Relaxed surfaces of KRbTiMoN4 (Pca21)

Miller indices refer to the conventional cell with roughly a = 11.7 Å, b = 5.8 Å, c = 16.5 Å. A slab's termination, or an adsorbate's site, needn't be the most stable one. Unless it was free, the lattice is the bulk crystal's, which may come from another functional.

A (101) slab (16 K, 16 Mo, 64 N, 16 Rb and 16 Ti atoms), relaxed in r2SCAN with the first 64 atoms held:
128
Lattice="5.8405 0 0 0 20.2204 0 0 0 34.0292" pbc="T T F"
Rb 5.631 2.546 12.722
K 2.977 17.658 12.83
K 2.977 7.573 12.864
Rb 0.209 12.747 12.85
N 2.6 3.717 13.357
N 0.5 18.962 13.357
N 0.328 9.794 13.537
N 2.426 14.765 13.536
Rb 2.73 0.769 13.985
K 5.795 5.937 13.978
K 5.795 16.067 14.006
Rb 3.11 10.968 14.111
Mo 2.849 4.161 15.132
Mo 5.749 19.321 15.075
N 5.512 0.923 15.283
Mo 0.092 9.388 15.326
Mo 2.849 14.391 15.302
N 4.142 18.436 15.322
N 2.426 5.951 15.363
N 4.612 13.833 15.42
N 4.671 8.045 15.496
N 4.612 3.865 15.621
N 1.737 13.059 15.955
N 1.699 8.864 16.08
N 1.737 3.104 16.174
N 5.34 10.892 16.231
Ti 5.767 2.508 16.307
Ti 3.021 7.507 16.283
N 2.6 15.921 16.307
N 1.17 18.717 16.288
Ti 5.767 12.737 16.475
Ti 2.819 17.797 16.535
Rb 0.209 5.933 17.494
K 2.863 0.825 17.601
K 2.863 10.96 17.636
Rb 5.631 16.134 17.622
N 5.34 2.129 18.129
N 3.241 7.104 18.128
N 5.512 13.181 18.309
N 3.415 18.152 18.308
Rb 3.11 4.156 18.757
K 0.046 9.324 18.75
K 0.046 19.454 18.778
Rb 2.73 14.355 18.883
Mo 0.092 2.487 19.847
Mo 2.991 7.548 19.904
N 1.699 1.602 20.094
N 0.328 4.31 20.055
N 3.415 9.338 20.135
Mo 5.749 12.775 20.098
Mo 2.991 17.778 20.074
N 1.228 17.22 20.192
N 1.17 11.432 20.268
N 1.228 7.252 20.393
N 4.103 16.446 20.727
N 4.103 6.491 20.946
N 4.142 12.251 20.852
N 0.5 14.279 21.003
N 4.671 1.884 21.059
Ti 0.073 5.895 21.079
Ti 2.819 10.894 21.055
N 3.241 19.308 21.079
Ti 0.073 16.124 21.247
Ti 3.021 0.963 21.307
Rb 0.269 19.542 8.093
Rb 5.566 9.364 8.293
K 3.039 14.06 8.337
K 3.215 4.564 8.427
N 3.178 0.336 8.572
N 5.4 6.376 8.747
N 3.416 11.267 8.735
N 5.372 15.501 8.652
Rb 3.188 17.627 9.346
K 0.104 2.574 9.4
Rb 2.735 7.682 9.498
K 5.818 12.729 9.542
Mo 2.983 0.786 10.273
Mo 0.121 15.956 10.253
Mo 2.996 11.005 10.44
N 0.299 17.841 10.378
N 3.432 2.626 10.493
Mo 5.745 6.025 10.461
N 1.804 15.143 10.513
N 1.245 4.693 10.6
N 1.181 10.456 10.584
N 1.182 0.502 10.779
N 4.108 9.647 11.144
N 4.143 5.466 11.272
N 4.103 19.924 11.349
N 0.522 7.554 11.369
N 3.294 12.604 11.381
Ti 2.827 4.127 11.466
N 4.718 15.353 11.55
Ti 0.062 19.359 11.475
Ti 0.069 9.366 11.654
Ti 3.074 14.455 11.723
Rb 5.647 9.295 22.201
K 2.962 4.199 22.256
K 3.025 14.337 22.329
Rb 0.214 19.514 22.282
N 0.495 5.479 22.938
N 2.576 10.488 22.943
N 2.449 1.41 23.112
N 0.273 16.612 23.118
Rb 2.784 7.463 23.72
K 5.719 2.517 23.759
K 0.047 12.683 23.756
Rb 3.077 17.7 23.807
Mo 5.78 5.749 24.633
Mo 2.902 10.82 24.681
Mo 2.811 0.901 24.811
N 4.133 4.887 24.849
Mo 0.072 16.131 24.841
N 4.511 0.144 24.884
N 5.599 7.58 24.909
N 4.578 14.831 24.926
N 4.698 10.438 25.02
N 2.578 12.625 25.001
N 1.569 19.821 25.274
N 1.691 15.439 25.426
Ti 0.011 9.203 25.738
N 1.766 9.728 25.671
Ti 3.029 14.248 25.712
N 1.219 5.041 25.765
N 5.407 17.627 25.815
N 2.694 2.376 25.917
Ti 5.739 19.42 25.878
Ti 2.831 4.199 25.967

A (100) slab (8 K, 8 Mo, 32 N, 8 Rb and 8 Ti atoms), relaxed in r2SCAN with the first 44 atoms held:
64
Lattice="5.8405 0 0 0 16.4892 0 0 0 31.1274" pbc="T T F"
Ti 5.767 3.148 12.535
Mo 2.849 5.176 12.534
N 4.103 11.956 12.504
N 1.228 12.897 12.515
K 2.863 1.027 12.617
K 5.795 7.293 12.621
K 2.977 9.271 12.659
Ti 0.073 11.393 12.741
Mo 2.991 13.421 12.742
K 0.046 15.537 12.655
N 1.737 3.711 12.772
N 4.612 4.652 12.761
N 5.34 1.784 13.802
N 2.426 6.503 13.758
N 3.241 14.087 14.447
N 0.328 10.693 14.493
N 1.699 0.218 15.099
N 4.671 8.133 15.078
Mo 0.092 1.083 15.41
Ti 3.021 7.239 15.409
Rb 3.11 3.074 15.487
Rb 0.209 5.254 15.485
Rb 3.11 11.318 15.641
Rb 0.209 13.499 15.642
Mo 0.092 9.327 15.717
Ti 3.021 15.484 15.719
N 1.699 8.463 16.029
N 4.671 16.378 16.049
N 0.328 2.449 16.634
N 3.241 5.842 16.681
N 5.34 10.029 17.326
N 2.426 14.747 17.369
Ti 0.073 3.148 18.386
Mo 2.991 5.176 18.386
N 1.737 11.956 18.355
N 4.612 12.897 18.367
K 2.977 1.027 18.468
K 0.046 7.293 18.473
K 2.863 9.271 18.511
K 5.795 15.537 18.506
N 4.103 3.711 18.624
N 1.228 4.652 18.613
Ti 5.767 11.393 18.593
Mo 2.849 13.421 18.593
Rb 3.101 1.952 7.686
N 0.297 2.202 8.142
N 4.533 16.367 9.151
Mo 0.095 1.143 9.513
Rb 0.185 4.797 9.647
N 1.737 0.226 9.888
Ti 3.103 15.552 9.858
N 5.475 2.248 10.916
N 2.588 5.961 10.955
N 3.384 14.769 11.58
N 3.384 6.524 19.548
N 5.475 10.493 20.212
N 2.588 14.205 20.172
N 1.737 8.471 21.239
Ti 3.103 7.307 21.269
Rb 0.185 13.041 21.481
Mo 0.095 9.388 21.614
N 4.533 8.122 21.977
N 0.297 10.447 22.985
Rb 3.101 10.197 23.441

A (101) slab (16 K, 16 Mo, 64 N, 16 Rb and 16 Ti atoms), relaxed in r2SCAN with the first 70 atoms held:
128
Lattice="5.8405 0 0 0 20.2204 0 0 0 35.13" pbc="T T F"
Rb 5.631 2.546 12.722
K 2.977 17.658 12.83
K 2.977 7.573 12.864
Rb 0.209 12.747 12.85
N 2.6 3.717 13.357
N 0.5 18.962 13.357
N 0.328 9.794 13.537
N 2.426 14.765 13.536
Rb 2.73 0.769 13.985
K 5.795 5.937 13.978
K 5.795 16.067 14.006
Rb 3.11 10.968 14.111
Mo 2.849 4.161 15.132
Mo 5.749 19.321 15.075
N 5.512 0.923 15.283
Mo 0.092 9.388 15.326
Mo 2.849 14.391 15.302
N 4.142 18.436 15.322
N 2.426 5.951 15.363
N 4.612 13.833 15.42
N 4.671 8.045 15.496
N 4.612 3.865 15.621
N 1.737 13.059 15.955
N 1.699 8.864 16.08
N 1.737 3.104 16.174
N 5.34 10.892 16.231
Ti 5.767 2.508 16.307
Ti 3.021 7.507 16.283
N 2.6 15.921 16.307
N 1.17 18.717 16.288
Ti 5.767 12.737 16.475
Ti 2.819 17.797 16.535
Rb 0.209 5.933 17.494
K 2.863 0.825 17.601
K 2.863 10.96 17.636
Rb 5.631 16.134 17.622
N 5.34 2.129 18.129
N 3.241 7.104 18.128
N 5.512 13.181 18.309
N 3.415 18.152 18.308
Rb 3.11 4.156 18.757
K 0.046 9.324 18.75
K 0.046 19.454 18.778
Rb 2.73 14.355 18.883
Mo 0.092 2.487 19.847
Mo 2.991 7.548 19.904
N 1.699 1.602 20.094
N 0.328 4.31 20.055
N 3.415 9.338 20.135
Mo 5.749 12.775 20.098
Mo 2.991 17.778 20.074
N 1.228 17.22 20.192
N 1.17 11.432 20.268
N 1.228 7.252 20.393
N 4.103 16.446 20.727
N 4.103 6.491 20.946
N 4.142 12.251 20.852
N 0.5 14.279 21.003
N 4.671 1.884 21.059
Ti 0.073 5.895 21.079
Ti 2.819 10.894 21.055
N 3.241 19.308 21.079
Ti 0.073 16.124 21.247
Ti 3.021 0.963 21.307
Rb 5.631 9.32 22.266
K 2.977 4.212 22.373
K 2.977 14.347 22.408
Rb 0.209 19.521 22.394
N 0.5 5.516 22.901
N 2.6 10.491 22.9
Rb 0.24 19.664 8.11
Rb 5.562 9.349 8.274
K 3.019 14.021 8.33
N 3.161 0.288 8.629
N 3.397 11.256 8.735
N 5.368 15.446 8.666
N 5.546 6.531 8.9
K 5.75 2.845 9.198
Rb 2.731 7.207 9.25
Rb 3.172 17.598 9.29
K 5.81 12.673 9.546
Mo 2.929 0.74 10.324
Mo 0.117 15.921 10.26
Mo 2.986 10.943 10.432
N 0.247 17.813 10.38
N 1.815 15.136 10.515
N 3.428 2.538 10.602
Mo 5.749 6.049 10.587
N 1.179 10.401 10.58
N 1.178 4.655 10.709
N 1.1 0.494 10.764
N 4.121 9.601 11.111
N 4.101 5.489 11.306
N 3.252 12.562 11.387
N 4.031 19.839 11.391
Ti 2.818 4.115 11.452
Ti 0.018 19.339 11.482
N 0.555 7.509 11.576
N 4.737 15.285 11.561
Ti 0.076 9.321 11.675
Ti 3.073 14.417 11.729
N 2.427 1.285 23.133
N 0.264 16.557 23.168
Rb 3.135 17.706 23.592
Rb 2.793 7.512 23.711
K 5.81 12.732 23.71
K 5.803 2.593 23.764
Mo 5.819 5.821 24.612
Mo 2.868 10.897 24.635
Mo 2.867 0.897 24.845
N 2.538 12.721 24.847
N 4.628 0.301 24.892
N 4.207 4.92 24.891
N 5.596 7.652 24.879
Mo 0.104 16.177 24.937
N 4.644 10.507 25.035
N 4.661 14.847 25.108
N 1.758 19.738 25.457
N 1.708 9.842 25.632
N 1.775 15.627 25.577
N 1.304 5.176 25.722
Ti 5.815 9.273 25.733
Ti 3.019 14.265 25.72
N 2.639 2.459 25.813
N 5.37 17.685 25.886
Ti 5.813 19.492 25.878
Ti 2.869 4.258 25.982
K 2.813 17.707 27.081

A (012) slab (24 K, 24 Mo, 96 N, 24 Rb and 24 Ti atoms), relaxed in r2SCAN with the first 72 atoms held:
192
Lattice="11.7034 0 0 0 20.2074 0 0 0 30.1975" pbc="T T F"
Rb 8.856 5.937 12.375
Rb 8.699 16.041 12.375
K 11.682 0.883 12.56
K 5.873 10.987 12.56
K 5.83 0.817 12.653
Rb 3.004 5.695 12.716
K 0.021 10.921 12.653
Rb 2.847 15.799 12.716
Ti 8.932 2.567 13.698
Ti 5.955 7.577 13.703
Ti 8.623 12.671 13.698
Ti 11.6 17.681 13.703
N 4.732 3.395 13.803
Ti 0.103 7.492 13.822
N 1.12 13.499 13.803
Ti 5.748 17.596 13.822
Ti 3.081 2.45 13.863
N 11.58 5.598 13.895
N 7.707 8.295 13.899
Ti 2.771 12.554 13.863
N 5.975 15.701 13.895
N 9.848 18.399 13.899
N 8.312 0.804 14.07
N 4.688 8.937 14.143
N 9.243 10.908 14.07
N 1.164 19.04 14.143
N 7.66 3.834 14.327
N 9.895 13.937 14.327
N 1.855 7.916 14.435
N 3.996 18.02 14.435
N 10.583 2.824 14.61
N 6.972 12.927 14.61
N 3.411 0.767 14.692
N 2.44 10.871 14.692
N 1.809 3.463 14.85
N 4.043 13.567 14.85
Mo 5.956 4.233 14.915
N 5.717 6.071 14.855
Mo 8.931 9.273 14.882
Mo 11.599 14.337 14.915
N 0.134 16.175 14.855
Mo 8.624 19.377 14.882
Mo 0.104 4.151 15.031
N 10.54 8.358 14.959
Mo 3.079 9.167 15.031
Mo 5.748 14.255 15.031
N 7.016 18.462 14.959
Mo 2.772 19.271 15.031
Rb 8.854 6.017 16.033
Rb 8.701 16.121 16.033
K 5.868 0.803 16.095
K 11.687 10.907 16.095
K 0.017 0.75 16.17
K 5.835 10.854 16.17
Rb 3.003 5.798 16.344
Rb 2.849 15.901 16.344
N 8.292 9.518 16.602
N 9.263 19.622 16.602
N 5.729 3.641 16.657
N 0.123 13.745 16.657
N 11.569 4.703 16.785
N 3.391 8.944 16.842
N 5.986 14.807 16.785
N 2.461 19.048 16.842
Rb 8.856 2.561 17.141
Rb 8.699 12.665 17.141
K 5.873 7.611 17.325
K 11.682 17.714 17.325
K 0.021 7.545 17.418
K 5.83 17.649 17.418
Rb 3.004 2.319 17.482
Rb 2.847 12.423 17.482
Rb 2.9 19.199 8.092
Ti 11.543 0.923 9.021
Ti 8.85 5.928 8.983
Ti 5.943 10.991 9.008
Ti 8.688 16.075 8.985
N 1.237 16.84 8.951
N 4.549 6.832 9.074
N 11.541 9.079 9.15
N 7.628 11.676 9.11
N 5.942 19.224 9.087
Ti 5.766 0.84 9.194
N 9.805 1.461 9.177
Ti 3.032 5.84 9.166
Ti 0.101 10.878 9.171
Ti 2.76 15.852 9.188
N 1.108 2.214 9.362
N 8.354 4.214 9.37
N 4.676 12.263 9.373
N 9.174 14.375 9.39
N 7.569 7.093 9.546
N 4.019 1.222 9.604
N 9.956 17.251 9.573
N 10.421 6.325 9.833
N 1.747 11.335 9.813
N 7.084 16.466 9.793
N 4.087 16.947 9.856
N 0.248 19.537 9.887
N 3.318 4.202 9.968
N 1.69 6.735 10.024
Mo 8.643 2.546 10.133
Mo 5.878 7.614 10.115
N 5.775 9.483 10.054
N 10.499 11.764 10.125
Mo 8.867 12.667 10.079
N 2.519 14.297 10.112
Mo 11.693 17.689 10.058
Mo 2.738 2.456 10.227
Mo 0.038 7.577 10.228
Mo 5.764 17.715 10.174
N 6.982 1.685 10.281
Mo 3.089 12.529 10.31
Rb 8.806 9.371 11.112
Rb 8.723 19.451 11.14
K 0.007 4.234 11.221
K 5.845 4.226 11.152
K 5.858 14.313 11.192
K 11.666 14.275 11.167
Rb 2.995 9.123 11.45
Rb 2.865 19.274 11.652
N 9.31 2.777 11.782
N 5.674 7.066 11.813
N 8.274 12.851 11.761
N 0.216 17.214 11.784
N 11.581 8.084 11.944
N 5.887 18.18 11.911
N 2.477 2.188 11.984
N 3.453 12.272 12.039
N 4.797 0.009 18.512
Ti 6.027 4.169 18.544
Ti 8.582 9.309 18.529
Ti 11.619 14.289 18.537
Ti 8.979 19.376 18.535
N 11.553 2.216 18.65
Ti 0.102 4.09 18.638
N 6.076 12.349 18.59
N 7.747 4.898 18.742
Ti 2.722 9.175 18.688
N 1.033 10.014 18.658
Ti 5.805 14.206 18.656
N 9.883 14.994 18.693
Ti 3.155 19.303 18.669
N 9.332 7.616 18.915
N 8.309 17.648 18.877
N 4.783 5.486 19.045
N 1.163 15.635 19.011
N 9.726 10.69 19.051
N 7.78 0.426 19.224
N 1.862 4.43 19.196
N 4.071 14.582 19.304
N 6.94 9.495 19.438
N 3.476 17.613 19.432
N 10.627 19.602 19.405
N 2.545 7.478 19.473
N 3.993 10.241 19.573
N 1.918 0.082 19.7
Mo 6.013 0.8 19.742
N 5.824 2.691 19.726
Mo 8.982 5.954 19.74
Mo 11.457 10.963 19.716
N 0.147 12.825 19.698
Mo 8.683 16 19.731
Mo 0.149 0.779 19.845
N 10.626 4.98 19.823
Mo 3.089 5.698 19.848
Mo 5.743 10.925 19.787
N 7.029 15.049 19.846
Mo 2.834 15.881 19.864
K 5.959 17.64 20.586
Rb 8.962 2.668 20.715
K 0.069 17.6 20.669
K 0.205 7.711 20.791
Rb 8.594 12.734 20.817
K 5.128 7.949 20.963
Rb 3.269 2.31 21.124
N 9.378 16.296 21.333
N 5.721 0.137 21.36
N 8.352 6.219 21.364
N 11.498 10.386 21.376
Rb 2.574 11.826 21.381
N 11.58 1.327 21.499
N 5.923 11.481 21.454
K 6.026 4.792 21.646
N 3.26 5.426 21.585
N 2.622 15.81 21.627
Rb 8.726 9.13 21.779
K 5.196 14.143 21.837
K 0.016 14.64 21.752
Rb 8.836 19.341 21.8
K 0.553 4.095 21.853
Rb 3.135 18.907 22.062

A (010) slab (16 K, 16 Mo, 64 N, 16 Rb and 16 Ti atoms), relaxed in r2SCAN with the first 56 atoms held:
128
Lattice="11.7034 0 0 0 16.4892 0 0 0 28.0515" pbc="T T F"
N 4.688 6.46 12.062
N 1.164 14.705 12.062
N 7.707 5.796 12.234
N 9.848 14.041 12.234
Rb 8.856 2.99 12.353
Rb 8.699 11.235 12.353
K 5.868 0.952 12.517
Ti 5.955 5.096 12.489
Mo 8.931 7.162 12.471
K 11.687 9.196 12.517
Ti 11.6 13.341 12.489
Mo 8.624 15.407 12.471
K 0.017 0.952 12.608
Ti 0.103 5.096 12.636
K 5.835 9.196 12.608
Ti 5.748 13.341 12.636
Mo 3.079 7.162 12.654
Mo 2.772 15.407 12.654
Rb 3.004 2.99 12.772
Rb 2.847 11.235 12.772
N 1.855 5.796 12.891
N 3.996 14.041 12.891
N 10.54 6.46 13.063
N 7.016 14.705 13.063
N 9.263 0.111 13.732
N 8.292 8.356 13.732
N 11.58 3.592 13.79
N 5.975 11.837 13.79
N 5.717 4.533 14.3
N 3.391 8.027 14.261
N 0.134 12.778 14.3
N 2.461 16.271 14.261
N 4.732 1.742 14.988
N 1.12 9.987 14.988
N 7.66 2.402 15.162
N 9.895 10.647 15.162
Rb 8.854 5.171 15.293
Rb 8.701 13.415 15.293
Ti 8.932 1.006 15.382
Mo 5.956 3.068 15.412
K 5.873 7.218 15.426
Ti 8.623 9.25 15.382
Mo 11.599 11.313 15.412
K 11.682 15.463 15.426
K 0.021 7.218 15.54
K 5.83 15.463 15.54
Ti 3.081 1.006 15.584
Mo 0.104 3.068 15.554
Ti 2.771 9.25 15.584
Mo 5.748 11.313 15.554
Rb 3.003 5.171 15.673
Rb 2.849 13.415 15.673
N 1.809 2.402 15.803
N 4.043 10.647 15.803
N 10.583 1.742 15.977
N 6.972 9.987 15.977
Rb 3.102 3.994 7.668
Rb 2.75 12.239 7.668
N 0.105 3.926 8.131
N 5.746 12.171 8.131
N 5.867 4.58 8.663
N 11.688 12.825 8.663
Rb 9.006 4.983 8.888
Rb 8.549 13.228 8.888
N 4.799 1.761 9.047
N 1.053 10.005 9.047
N 7.832 2.554 9.516
N 9.723 10.799 9.516
Ti 8.932 1.129 9.616
Mo 6.019 3.141 9.634
Ti 8.623 9.374 9.616
Mo 11.536 11.386 9.634
Mo 0.183 3.147 9.672
Mo 5.669 11.392 9.672
N 10.669 1.617 9.828
K 5.939 7.049 9.78
N 6.886 9.862 9.828
K 11.617 15.294 9.78
Ti 3.273 1.264 9.889
N 1.966 2.512 9.925
K 0.144 7.011 9.913
Ti 2.579 9.508 9.889
N 3.885 10.756 9.925
K 5.708 15.256 9.913
N 9.201 8.002 10.792
N 8.354 16.246 10.792
N 11.44 4.468 10.911
N 6.115 12.712 10.911
N 3.444 0.104 11.358
N 5.708 3.538 11.432
N 2.408 8.349 11.358
N 0.144 11.782 11.432
N 11.557 4.525 16.698
N 9.208 7.981 16.66
N 5.998 12.77 16.698
N 8.347 16.226 16.66
N 2.389 8.221 17.108
N 3.463 16.465 17.108
N 5.757 3.648 17.193
N 0.094 11.892 17.193
Rb 8.672 2.788 18.126
N 4.773 6.538 18.069
Rb 8.883 11.033 18.126
N 1.078 14.782 18.069
Ti 6.007 5.216 18.209
Ti 11.548 13.461 18.209
N 7.679 5.878 18.34
N 9.877 14.123 18.34
Ti 0.181 5.237 18.401
Mo 9.046 7.256 18.364
Ti 5.67 13.481 18.401
Mo 8.509 15.501 18.364
Rb 3.148 2.663 18.515
Mo 3.033 7.2 18.512
Rb 2.704 10.908 18.515
Mo 2.818 15.444 18.512
N 1.883 5.696 18.863
N 10.7 6.477 18.923
N 3.969 13.941 18.863
N 6.855 14.722 18.923
N 8.899 0.276 19.493
N 8.656 8.521 19.493
K 11.553 0.106 19.735
K 6.002 8.35 19.735
N 2.696 0.033 19.884
N 3.155 8.277 19.884
K 0.369 8.063 20.428
K 5.482 16.307 20.428
